Relaxed structures from a DFT study of the intrinsic stacking fault on (111) in a random zinc-blende Al0.25In0.75As alloy

They can include metastable forms and reference structures, such as a clean host or a free molecule. Learned potentials proposed many of the starting structures, and made any amorphous part.

The alloy (18 Al, 72 As and 54 In atoms), relaxed in r2SCAN:
144
Lattice="12.7204 -7.3442 0 0 14.6883 0 -2.1201 1.224 20.7939" pbc="T T T"
In 10.645 -1.259 0.346
In 8.59 -4.93 0.433
In 6.329 -1.214 0.411
In 2.061 6.084 0.428
In 4.204 9.843 0.441
Al 0.001 2.379 0.465
In 4.153 2.411 0.486
In 8.523 2.465 0.453
In 6.394 6.116 0.464
Al 10.689 6.134 0.478
In -0.022 9.866 0.472
Al 2.039 13.501 0.465
As 10.622 -1.256 2.996
As 6.334 -1.161 3.04
As 0.089 2.358 2.982
As 10.742 6.057 2.987
As 2 13.519 2.96
As 4.156 2.542 3.128
As 8.603 2.522 3.1
As 2.081 5.972 3.072
As 6.367 6.153 3.09
As -0.128 9.826 3.117
As 4.195 9.819 3.072
As 8.509 9.774 3.066
Al -0.001 14.686 3.809
In 10.667 -3.713 3.926
In 6.366 -3.64 3.937
In 4.153 0.034 3.908
In 8.515 0.01 3.921
Al 2.068 3.622 3.873
Al 10.61 3.728 3.909
In 4.177 7.334 3.937
In 8.578 7.29 3.923
In 2.046 11.057 3.936
In 6.396 3.69 3.962
In 0.005 7.328 3.958
As -0.013 14.686 6.292
As 2.096 3.666 6.351
As 10.496 3.737 6.404
As 8.512 -0.132 6.547
As 4.227 0.008 6.535
As 6.453 -3.604 6.576
As 10.507 -3.643 6.565
As 6.492 3.747 6.598
As 8.487 7.218 6.562
As 0.103 7.394 6.592
As 4.127 7.438 6.566
As 2.099 10.919 6.573
In 10.606 1.252 7.345
In 4.226 4.913 7.32
In -0.041 12.261 7.348
Al 8.489 -2.46 7.362
In 2.056 1.229 7.364
In 6.407 1.225 7.383
In -0.002 4.876 7.404
Al 8.538 4.9 7.387
In 10.617 8.529 7.396
Al 2.106 8.587 7.391
In 6.37 8.572 7.374
In 4.224 12.232 7.44
As 8.461 -2.465 9.825
As 4.241 4.881 9.944
As 8.675 4.968 9.88
As 2.096 8.575 9.862
As 1.967 1.175 10.031
As 10.627 1.2 9.971
As 6.377 1.259 10.005
As 0.009 4.686 10.039
As 6.371 8.589 9.996
As 0.002 12.384 10.005
As 4.073 -2.336 10.07
As 10.729 8.462 10.052
In 8.563 -4.909 10.805
In 10.603 -1.298 10.826
In 6.348 -1.228 10.833
In 4.167 2.413 10.821
In 2.093 6.111 10.824
In 6.432 6.082 10.782
In 4.206 9.828 10.84
In 0.003 9.867 10.82
Al 2.032 -1.159 10.857
Al -0.033 2.361 10.901
In 8.536 2.504 10.861
Al 10.67 6.113 10.855
As 1.987 -1.113 13.345
As 8.597 -4.847 13.438
As -0.152 2.36 13.398
As 4.225 2.481 13.439
As 10.719 6.018 13.362
As 6.409 6.113 13.416
As 10.579 -1.385 13.47
As 6.373 -1.193 13.459
As 8.625 2.496 13.5
As 2.085 6.14 13.45
As -0.109 9.843 13.457
As 4.232 9.835 13.468
In 8.589 7.331 14.232
Al -0.059 14.685 14.207
In 6.424 -3.663 14.342
Al 10.6 -3.716 14.285
In 4.193 0.013 14.301
In 2.017 3.637 14.273
In 6.407 3.651 14.336
Al 10.63 3.693 14.295
In 4.259 7.345 14.307
In -0.074 7.352 14.321
In 2.059 11.093 14.28
In 8.525 -0.004 14.4
As -0.026 14.698 16.696
As 10.475 -3.629 16.77
As 10.611 3.54 16.788
As 4.355 0.084 16.941
As 2.052 3.69 16.9
As 4.263 7.344 16.933
As 8.519 7.296 16.854
As 2.153 11.07 16.904
As 6.524 -3.606 16.977
As 6.374 3.512 16.964
As -0.147 7.416 16.954
As 8.493 -0.013 17.064
Al 10.553 1.24 17.746
In -0.044 12.263 17.734
In 10.607 -6.089 17.773
In 4.321 -2.41 17.773
Al 8.548 -2.427 17.77
In 2.09 1.203 17.754
Al 6.41 1.186 17.781
In 4.243 4.846 17.781
In 8.513 4.835 17.751
In -0.115 4.905 17.761
In 2.083 8.582 17.762
In 6.435 8.569 17.807
As 10.609 1.311 20.23
As 8.654 -2.546 20.271
As 6.364 1.224 20.258
As 1.954 1.142 20.406
As -0.154 4.803 20.397
As 4.195 4.852 20.411
As 8.488 5.057 20.384
As 6.524 8.47 20.447
As 2.107 8.568 20.394
As 4.295 12.205 20.393
As -0.033 12.414 20.39
As 10.602 -6.111 20.46

The alloy (18 Al, 72 As and 54 In atoms), relaxed in r2SCAN:
144
Lattice="12.7204 -7.3442 0 0 14.6883 0 0 -2.4481 20.7932" pbc="T T T"
In 8.48 -4.881 0.409
In 10.648 -1.182 0.38
In 0.023 2.419 0.427
In 8.525 2.417 0.419
In 10.696 6.074 0.445
In 6.297 -1.235 0.464
In 4.205 2.381 0.461
In 2.067 6.227 0.455
In 6.343 6.161 0.463
Al 0.078 9.797 0.462
Al 4.16 9.839 0.469
Al 2.132 13.389 0.49
As 8.463 -4.841 3.04
As 2.222 -1.317 3.002
As 10.723 -1.143 3.045
As 0.141 9.721 2.973
As 4.121 9.853 2.962
As 6.291 -1.118 3.11
As 4.209 2.291 3.099
As 0.005 2.414 3.058
As 8.492 2.466 3.052
As 6.32 6.14 3.09
As 10.623 6.087 3.077
As 1.976 6.169 3.105
Al 2.117 11.008 3.812
In 6.281 -3.63 3.888
In 10.621 -3.64 3.932
In 0.064 -0.058 3.937
Al 4.203 -0.056 3.888
Al 12.716 0.057 3.905
In 6.315 3.65 3.939
In 10.693 3.6 3.914
In 2.127 3.667 3.95
In 4.161 7.385 3.925
In 8.529 0.017 3.954
In 8.491 7.373 3.951
As 2.101 11.009 6.294
As 4.223 -0.013 6.363
As 12.607 0.059 6.401
As 6.345 -3.662 6.521
As 12.626 -7.322 6.574
As 10.624 -3.799 6.556
As 8.614 0.072 6.591
As 10.606 3.539 6.556
As 2.226 3.723 6.586
As 6.257 3.762 6.567
As 4.217 7.243 6.564
As 8.575 7.411 6.587
In 6.352 1.238 7.326
In 0.006 4.921 7.345
In 2.074 8.583 7.34
Al 10.611 -6.131 7.368
In 4.174 -2.45 7.365
In 8.518 -2.445 7.386
In 2.118 1.204 7.4
Al 10.655 1.226 7.388
Al 4.231 4.912 7.382
In 8.496 4.897 7.381
In 6.34 8.562 7.428
In 0.011 12.196 7.403
As 10.583 -6.137 9.834
As 10.789 1.302 9.881
As 4.217 4.905 9.852
As 4.084 -2.493 10.032
As 8.492 -2.406 10.005
As 2.125 1.015 10.037
As 6.361 1.212 9.95
As 0.023 4.874 9.97
As 8.495 4.92 10.004
As 2.116 8.716 9.997
As 6.192 8.685 10.058
As 0.122 12.138 10.059
In 8.467 -4.895 10.823
In 6.284 -1.256 10.828
In 0.003 2.377 10.833
In 4.208 2.441 10.818
In 8.55 2.415 10.796
In 10.682 6.111 10.832
In 2.123 6.197 10.804
In 6.324 6.16 10.83
Al 4.151 9.857 10.843
Al 2.082 -1.31 10.907
In 10.653 -1.162 10.857
Al 0.064 9.788 10.853
As 4.114 9.898 13.328
As 8.502 -4.863 13.448
As 1.965 -1.32 13.408
As 6.35 -1.199 13.446
As 8.523 2.439 13.432
As 4.197 2.459 13.444
As 2.015 6.168 13.438
As 0.115 9.69 13.358
As 12.704 -5.059 13.478
As 10.748 -1.169 13.494
As 6.349 6.16 13.457
As 10.715 6.161 13.471
Al 2.069 10.995 14.198
In 6.318 -3.673 14.296
Al 0.001 -0.042 14.309
In 4.139 -0.044 14.268
In 8.529 -0.024 14.348
In 10.706 3.644 14.266
In 2.049 3.688 14.325
In 6.361 3.672 14.302
Al 0.039 7.365 14.278
In 4.177 7.42 14.262
In 8.53 7.361 14.337
In 10.65 -3.665 14.391
As 2.114 10.984 16.683
As 12.598 -7.286 16.8
As 0.031 7.216 16.765
As 6.477 -3.604 16.937
As 4.173 0.012 16.893
As 10.631 3.603 16.896
As 6.349 3.68 16.927
As 4.267 7.406 16.883
As 8.493 -0.16 16.979
As 1.976 3.773 16.959
As 8.611 7.437 16.971
As 10.616 -3.658 17.052
Al 10.636 -6.067 17.744
In 4.216 -2.483 17.729
In 0.04 12.252 17.725
Al 8.52 -2.495 17.783
Al 12.673 -2.405 17.752
In 10.659 1.119 17.776
In 6.358 1.182 17.774
In 2.029 1.266 17.753
In 4.194 4.946 17.796
In 8.524 4.915 17.759
In 2.085 8.564 17.781
In 6.401 8.607 17.822
As 10.632 -6.116 20.23
As 0 5.089 20.243
As 8.439 -2.495 20.261
As 4.086 -2.555 20.374
As 10.767 1.126 20.421
As 6.348 1.215 20.403
As 2.125 1.291 20.384
As 8.539 4.864 20.384
As 4.223 5.066 20.44
As 0.171 12.155 20.383
As 6.217 8.498 20.453
As 2.105 8.58 20.466

The alloy (18 Al, 72 As and 54 In atoms), relaxed in r2SCAN:
144
Lattice="12.7204 -7.3442 0 0 14.6883 0 2.1201 1.224 20.7952" pbc="T T T"
In 10.573 -1.222 0.336
In 8.502 -4.836 0.419
Al 6.299 -1.175 0.443
In 0.055 2.407 0.437
In 2.127 6.107 0.407
In 10.659 6.121 0.431
Al 2.19 -1.204 0.482
Al 4.243 2.368 0.493
In 8.411 2.398 0.461
In 12.761 2.483 0.461
In 6.336 6.066 0.482
In 4.2 9.893 0.488
As 6.251 -1.154 2.941
As 10.574 -1.178 2.983
As 4.337 2.357 3.004
As 2.128 6.095 3.044
As 2.254 13.405 2.99
As 12.722 -4.923 3.069
As 8.407 2.533 3.109
As 12.847 2.52 3.105
As 6.337 5.969 3.116
As 10.618 6.146 3.063
As 4.107 9.845 3.132
As 8.455 9.822 3.054
Al 4.243 -0.005 3.809
In 8.411 0.027 3.891
In 12.729 0.007 3.927
In 2.172 3.62 3.917
Al 6.325 3.612 3.885
In 8.443 7.34 3.936
In 12.81 7.285 3.931
Al 2.124 11.08 3.924
In 6.301 11.068 3.911
In 10.603 -3.632 3.952
In 10.639 3.69 3.954
In 4.248 7.339 3.959
As 4.228 -0.01 6.292
As 6.345 3.661 6.36
As 2.011 11.08 6.415
As 8.473 0.006 6.521
As 10.695 -3.6 6.586
As 12.742 -0.134 6.553
As 2.024 3.693 6.56
As 10.732 3.75 6.591
As 12.727 7.216 6.568
As 4.345 7.396 6.594
As 8.378 7.445 6.565
As 6.345 10.92 6.554
In 8.47 4.919 7.32
In 2.122 8.591 7.345
In 4.202 12.254 7.347
In 8.462 -2.456 7.436
Al 12.733 -2.462 7.37
In 2.138 1.181 7.4
In 6.3 1.221 7.357
In 10.643 1.23 7.382
In 4.235 4.873 7.394
Al 12.775 4.9 7.393
Al 6.35 8.591 7.382
In 10.616 8.575 7.385
As 12.7 -2.47 9.835
As 8.478 4.886 9.943
As 12.911 4.971 9.886
As 6.332 8.577 9.853
As 6.202 1.172 10.024
As 10.613 1.261 10
As 4.239 4.685 10.031
As 2.14 8.542 9.973
As 10.614 8.59 10.007
As 4.236 12.38 10.005
As 8.31 -2.338 10.064
As 2.242 1.116 10.056
In 12.804 -4.909 10.833
Al 6.27 -1.163 10.845
In 10.586 -1.226 10.824
In 8.403 2.414 10.807
In 2.119 6.046 10.836
In 6.323 6.112 10.811
In 10.67 6.082 10.793
In 8.442 9.826 10.834
In 4.24 9.863 10.821
Al 4.202 2.361 10.895
In 12.771 2.506 10.861
Al 2.187 13.458 10.863
As 6.233 -1.12 13.328
As 10.617 -1.189 13.448
As 4.085 2.36 13.392
As 8.471 2.477 13.421
As 6.319 6.133 13.437
As 10.654 6.107 13.428
As 2.244 13.367 13.374
As 12.841 -4.848 13.471
As 12.867 2.504 13.499
As 2.098 5.964 13.482
As 4.14 9.839 13.46
As 8.474 9.825 13.46
Al 4.201 -0.002 14.199
In 6.261 3.626 14.245
In 10.651 -3.655 14.336
In 8.432 0.011 14.281
Al 2.129 3.636 14.31
In 10.642 3.642 14.345
In 4.171 7.349 14.332
In 8.491 7.331 14.297
In 12.829 7.324 14.265
Al 2.157 11.035 14.294
In 6.311 11.091 14.276
In 12.759 0.01 14.4
As 4.26 0.009 16.684
As 2.011 3.732 16.803
As 2.136 10.877 16.784
As 8.582 0.083 16.918
As 6.294 3.667 16.866
As 8.482 7.323 16.921
As 12.747 7.285 16.894
As 6.407 11.073 16.901
As 10.73 -3.587 16.969
As 10.59 3.498 16.976
As 4.098 7.411 16.967
As 12.712 0.009 17.063
Al 12.76 -2.407 17.734
In 2.162 1.237 17.724
Al 2.069 8.577 17.747
In 4.208 12.262 17.709
In 8.541 -2.378 17.819
In 6.357 1.212 17.801
Al 10.608 1.173 17.808
In 8.456 4.83 17.787
In 12.743 4.797 17.751
In 4.176 4.903 17.787
In 6.328 8.592 17.765
In 10.633 8.585 17.773
As 12.793 -2.478 20.214
As 2.127 8.605 20.232
As 10.445 1.147 20.3
As 2.293 1.142 20.381
As 4.381 4.808 20.427
As 8.329 4.798 20.421
As 12.687 4.855 20.385
As 6.376 8.639 20.397
As 10.598 8.566 20.402
As 4.229 12.423 20.357
As 8.468 -2.285 20.456
As 6.344 1.221 20.48

The alloy (18 Al, 72 As and 54 In atoms), relaxed in r2SCAN:
144
Lattice="12.7204 -7.3442 0 0 14.6883 0 0 -2.4481 20.7938" pbc="T T T"
In 10.678 -6.131 0.371
In 8.469 -2.435 0.382
In 6.304 1.154 0.448
In 10.65 1.231 0.382
In 4.205 4.849 0.401
In 0.003 4.909 0.421
Al 4.146 -2.404 0.476
Al 2.13 1.142 0.474
In 8.543 4.891 0.464
In 2.076 8.642 0.461
In 6.325 8.605 0.465
Al 0.084 12.272 0.452
As 0.106 12.186 2.945
As 10.657 -6.11 3
As 8.479 -2.454 3.025
As 4.089 -2.397 2.98
As 10.703 1.137 3.022
As 2.228 1.177 2.968
As 4.235 4.925 3.018
As 6.262 1.113 3.102
As 8.512 4.855 3.099
As 0.03 5.057 3.082
As 6.33 8.576 3.094
As 1.988 8.66 3.125
Al 4.198 -0.052 3.849
Al 2.1 11.043 3.841
In 10.64 -3.65 3.922
In 6.278 -3.61 3.886
In 0.059 -0.035 3.893
In 8.517 0.001 3.947
Al 12.716 0.05 3.93
In 6.322 3.636 3.931
In 10.69 3.615 3.91
In 2.135 3.661 3.911
In 8.512 7.363 3.945
In 4.159 7.371 3.951
As 4.229 -0.009 6.339
As 2.109 11.022 6.326
As 12.615 0.044 6.428
As 12.614 -7.323 6.544
As 6.345 -3.633 6.526
As 10.625 -3.804 6.555
As 8.619 0.087 6.588
As 10.611 3.55 6.558
As 2.223 3.703 6.562
As 6.256 3.764 6.567
As 4.211 7.23 6.589
As 8.573 7.415 6.587
In 6.35 1.241 7.322
Al 10.608 -6.133 7.365
In 4.177 -2.43 7.385
In 8.528 -2.432 7.384
In 2.112 1.188 7.38
Al 10.663 1.232 7.386
In 0.013 4.901 7.353
Al 4.222 4.895 7.385
In 8.494 4.901 7.381
In 2.075 8.584 7.359
In 6.336 8.576 7.412
In 0.012 12.206 7.412
As 10.581 -6.142 9.829
As 6.363 1.208 9.946
As 10.793 1.303 9.88
As 4.21 4.893 9.855
As 4.088 -2.491 10.048
As 8.498 -2.407 10.004
As 2.122 1.007 10.021
As 0.029 4.864 9.977
As 8.491 4.918 10.003
As 2.118 8.711 10.016
As 6.19 8.685 10.047
As 0.118 12.139 10.068
In 8.465 -4.898 10.817
In 6.292 -1.255 10.833
In 0.003 2.366 10.83
In 4.205 2.429 10.813
In 8.552 2.413 10.789
In 10.675 6.111 10.833
In 2.124 6.189 10.822
In 6.319 6.16 10.821
Al 2.082 -1.308 10.909
In 10.66 -1.163 10.853
Al 0.065 9.788 10.863
Al 4.154 9.857 10.852
As 4.116 9.903 13.337
As 8.493 -4.858 13.443
As 1.965 -1.31 13.409
As 8.532 2.445 13.423
As 4.2 2.454 13.437
As 6.348 6.163 13.45
As 0.117 9.694 13.372
As 12.699 -5.061 13.473
As 6.356 -1.187 13.45
As 10.754 -1.166 13.491
As 2.017 6.162 13.46
As 10.706 6.173 13.47
Al 2.072 11.008 14.201
Al 12.717 -7.385 14.308
In 6.318 -3.658 14.301
In 4.141 -0.043 14.279
In 8.541 -0.015 14.344
In 2.05 3.668 14.323
In 6.367 3.671 14.285
In 10.708 3.659 14.264
Al 0.039 7.364 14.294
In 4.182 7.421 14.271
In 8.52 7.37 14.345
In 10.644 -3.665 14.38
As 2.119 11.006 16.686
As 12.585 -7.297 16.798
As 0.026 7.205 16.786
As 6.478 -3.588 16.942
As 4.18 0.003 16.907
As 10.629 3.627 16.893
As 6.355 3.662 16.908
As 4.272 7.393 16.894
As 10.606 -3.666 17.04
As 8.517 -0.149 16.974
As 1.978 3.714 16.957
As 8.593 7.441 16.982
Al 10.629 -6.069 17.735
Al 12.68 -2.449 17.719
In 2.089 8.577 17.742
In 0.039 12.255 17.746
In 4.223 -2.48 17.764
Al 8.529 -2.479 17.775
In 2.018 1.209 17.786
In 6.375 1.171 17.766
In 10.664 1.156 17.777
In 4.19 4.912 17.753
In 8.508 4.919 17.756
In 6.392 8.629 17.828
As 10.61 -6.121 20.21
As 8.48 -2.417 20.242
As 0.036 4.906 20.187
As 4.109 -2.529 20.418
As 2.086 1.027 20.421
As 6.389 1.192 20.387
As 10.784 1.311 20.412
As 4.195 4.901 20.376
As 8.479 4.918 20.376
As 2.117 8.705 20.402
As 0.145 12.167 20.411
As 6.187 8.673 20.456

The alloy (18 Al, 72 As and 54 In atoms), relaxed in r2SCAN:
144
Lattice="12.7204 -7.3442 0 0 14.6883 0 2.1201 1.224 20.7946" pbc="T T T"
In 12.724 -2.463 0.342
In 8.46 -2.44 0.385
In 6.296 1.178 0.444
In 10.629 1.244 0.39
In 6.327 8.603 0.415
In 10.676 8.555 0.42
In 2.103 8.658 0.448
Al 0.086 12.272 0.436
Al 2.131 1.14 0.461
In 4.224 4.835 0.478
In 8.523 4.879 0.488
Al 4.149 12.287 0.49
As 12.826 4.826 2.919
As 8.465 -2.439 3.029
As 12.76 -2.437 2.977
As 2.225 1.159 2.951
As 10.58 1.212 3.03
As 6.357 8.593 3.028
As 4.115 12.326 3.005
As 6.218 1.264 3.098
As 4.341 4.848 3.121
As 8.382 4.797 3.131
As 10.638 8.546 3.064
As 2.14 8.721 3.104
Al 4.211 -0.004 3.84
In 10.625 -3.647 3.94
In 8.41 0.032 3.92
In 12.742 0.016 3.922
In 2.144 3.623 3.909
Al 6.334 3.62 3.913
In 10.656 3.684 3.915
In 8.459 7.326 3.934
In 12.8 7.28 3.891
Al 2.116 11.084 3.876
In 6.284 11.056 3.905
In 4.253 7.356 3.954
As 4.22 -0.007 6.326
As 6.362 3.663 6.39
As 2.016 11.075 6.386
As 12.721 7.216 6.541
As 10.689 -3.601 6.582
As 12.749 -0.136 6.554
As 8.476 0.027 6.551
As 2 3.685 6.559
As 10.753 3.758 6.564
As 4.343 7.388 6.595
As 8.379 7.443 6.569
As 6.33 10.913 6.554
In 8.494 4.919 7.329
In 2.126 8.594 7.342
In 8.452 -2.451 7.422
Al 12.721 -2.461 7.374
In 2.122 1.177 7.41
In 6.296 1.225 7.386
In 10.659 1.244 7.383
In 4.225 4.862 7.384
Al 12.789 4.903 7.375
Al 6.348 8.584 7.383
In 10.617 8.576 7.381
In 4.193 12.25 7.356
As 12.698 -2.465 9.836
As 12.918 4.974 9.872
As 6.335 8.575 9.853
As 6.205 1.176 10.05
As 10.621 1.271 10.003
As 4.238 4.683 10.025
As 8.491 4.885 9.95
As 2.145 8.545 9.97
As 10.617 8.593 10.002
As 4.238 12.378 10.012
As 8.309 -2.334 10.054
As 2.237 1.12 10.065
In 12.799 -4.903 10.836
In 10.582 -1.221 10.82
In 8.411 2.417 10.826
In 2.12 6.047 10.829
In 6.326 6.106 10.805
In 10.681 6.087 10.79
In 8.444 9.83 10.826
In 4.243 9.86 10.824
Al 6.272 -1.164 10.855
Al 4.199 2.364 10.906
In 12.78 2.512 10.859
Al 2.186 13.457 10.861
As 6.231 -1.122 13.341
As 10.612 -1.189 13.446
As 4.081 2.359 13.405
As 8.476 2.481 13.442
As 6.317 6.126 13.432
As 10.654 6.113 13.423
As 2.237 13.362 13.37
As 12.826 -4.845 13.472
As 12.872 2.502 13.496
As 2.093 5.955 13.473
As 4.132 9.83 13.461
As 8.466 9.831 13.45
Al 4.19 -0.009 14.201
In 10.637 -3.652 14.342
In 8.435 0.011 14.296
Al 2.116 3.631 14.31
In 6.261 3.626 14.265
In 10.659 3.652 14.345
In 4.166 7.337 14.326
In 8.487 7.339 14.28
In 12.829 7.328 14.261
Al 2.157 11.034 14.3
In 6.299 11.085 14.276
In 12.761 0.006 14.391
As 4.239 -0.001 16.686
As 1.993 3.728 16.802
As 2.145 10.884 16.794
As 8.6 0.09 16.935
As 6.309 3.672 16.891
As 8.484 7.342 16.902
As 12.756 7.303 16.888
As 6.394 11.056 16.9
As 10.709 -3.579 16.978
As 10.637 3.526 16.976
As 4.093 7.391 16.96
As 12.727 0.008 17.053
Al 12.742 -2.404 17.73
In 2.157 1.247 17.75
In 8.494 4.852 17.75
Al 2.078 8.577 17.738
In 4.215 12.256 17.734
In 8.51 -2.38 17.818
In 6.347 1.193 17.764
Al 10.645 1.196 17.781
In 12.78 4.835 17.781
In 4.159 4.884 17.78
In 6.311 8.569 17.758
In 10.64 8.588 17.764
As 12.709 -2.47 20.201
As 10.587 1.252 20.249
As 2.154 8.592 20.212
As 8.3 -2.339 20.444
As 6.234 1.142 20.419
As 2.257 1.157 20.416
As 4.238 4.697 20.414
As 8.502 4.874 20.367
As 12.894 4.994 20.417
As 6.316 8.542 20.383
As 10.612 8.578 20.386
As 4.244 12.388 20.391

The alloy (18 Al, 72 As and 54 In atoms), relaxed in r2SCAN:
144
Lattice="12.7204 -7.3442 0 0 14.6883 0 -2.1201 1.224 20.7939" pbc="T T T"
In 8.473 -2.441 0.348
In 10.683 -6.135 0.42
In 6.317 1.173 0.41
In 10.637 1.267 0.437
In 0.012 4.874 0.405
In 8.559 4.885 0.435
In 2.094 8.637 0.359
Al 2.089 1.162 0.481
In 4.197 4.835 0.487
In 6.335 8.602 0.477
Al 0.044 12.296 0.485
Al 4.16 12.281 0.45
As 4.206 12.246 2.931
As 8.545 -2.456 2.981
As 6.35 1.201 3.048
As 1.978 1.274 2.98
As 2.104 8.597 2.985
As -0.112 12.334 2.999
As 10.715 -6.171 3.068
As 10.633 1.364 3.095
As 4.136 4.797 3.133
As 8.59 4.813 3.065
As 0.1 4.864 3.063
As 6.387 8.529 3.108
Al 0.006 0 3.841
In 10.651 -3.695 3.947
In 6.368 -3.637 3.902
In 4.151 0.024 3.868
In 8.517 0 3.919
Al 2.084 3.616 3.87
Al 10.628 3.721 3.9
In 4.19 7.327 3.934
In 8.558 7.288 3.948
In 2.052 11.055 3.888
In 6.393 3.666 3.952
In 0.023 7.352 3.95
As -0.002 14.675 6.326
As 2.111 3.65 6.358
As 10.514 3.724 6.406
As 4.225 0.021 6.509
As 2.1 10.907 6.54
As 6.443 -3.59 6.554
As 10.487 -3.647 6.586
As 8.512 -0.134 6.553
As 6.5 3.753 6.593
As 8.477 7.223 6.587
As 0.109 7.384 6.591
As 4.131 7.437 6.57
In 4.232 4.911 7.326
Al 8.473 -2.457 7.373
In 2.064 1.223 7.387
In 6.405 1.229 7.372
In 10.613 1.242 7.351
In -0.002 4.861 7.392
Al 8.551 4.897 7.381
In 10.617 8.523 7.41
Al 2.108 8.583 7.383
In 6.362 8.591 7.378
In -0.028 12.245 7.361
In 4.211 12.241 7.412
As 8.45 -2.467 9.835
As 4.242 4.884 9.949
As 8.679 4.968 9.876
As 2.093 8.576 9.854
As 4.066 -2.332 10.046
As 1.97 1.176 10.049
As 10.625 1.195 9.976
As 6.374 1.264 9.994
As 0.004 4.682 10.03
As 6.367 8.598 10.001
As 0.003 12.377 10.017
As 10.724 8.463 10.066
In 8.558 -4.907 10.826
In 10.6 -1.304 10.825
In 6.336 -1.222 10.824
In 4.173 2.417 10.829
In 2.085 6.11 10.815
In 6.438 6.087 10.776
In 4.197 9.836 10.832
In 0.002 9.858 10.826
Al 2.035 -1.163 10.859
Al -0.035 2.362 10.908
In 8.534 2.506 10.856
Al 10.669 6.111 10.863
As 1.999 -1.12 13.346
As 6.368 -1.186 13.448
As -0.151 2.359 13.407
As 4.24 2.48 13.446
As 10.722 6.016 13.372
As 2.08 6.129 13.441
As 6.418 6.113 13.41
As 8.592 -4.846 13.462
As 10.581 -1.391 13.469
As 8.632 2.501 13.494
As -0.102 9.829 13.462
As 4.225 9.837 13.457
Al -0.046 14.679 14.202
In 6.405 -3.651 14.336
Al 10.6 -3.715 14.302
In 4.195 0.015 14.316
In 2.027 3.627 14.271
In 6.419 3.657 14.345
Al 10.641 3.686 14.296
In -0.073 7.34 14.333
In 4.256 7.34 14.274
In 8.589 7.329 14.255
In 2.056 11.089 14.289
In 8.524 0.001 14.379
As -0.003 0.001 16.687
As 10.469 -3.621 16.791
As 10.626 3.528 16.789
As 2.065 3.679 16.898
As 4.25 7.344 16.894
As 8.505 7.303 16.882
As 2.134 11.064 16.915
As 6.474 -3.574 16.971
As 8.479 0.001 17.037
As 4.349 0.093 16.959
As 6.385 3.531 16.976
As -0.15 7.398 16.969
In 10.631 -6.101 17.738
Al 8.509 -2.404 17.731
Al 10.54 1.221 17.739
In 4.271 -2.392 17.811
In 2.092 1.205 17.786
Al 6.411 1.199 17.776
In 8.543 4.829 17.754
In -0.093 4.888 17.769
In 4.246 4.862 17.767
In 2.084 8.57 17.754
In 6.396 8.6 17.764
In -0.049 12.268 17.755
As 8.492 -2.47 20.204
As 10.602 1.225 20.214
As 6.377 1.26 20.242
As -1.988 1.154 20.401
As 1.974 1.162 20.447
As -0.014 4.701 20.399
As 4.258 4.89 20.389
As 8.671 4.986 20.382
As 2.103 8.54 20.378
As 6.371 8.595 20.386
As 4.072 12.333 20.435
As -0.028 12.404 20.419
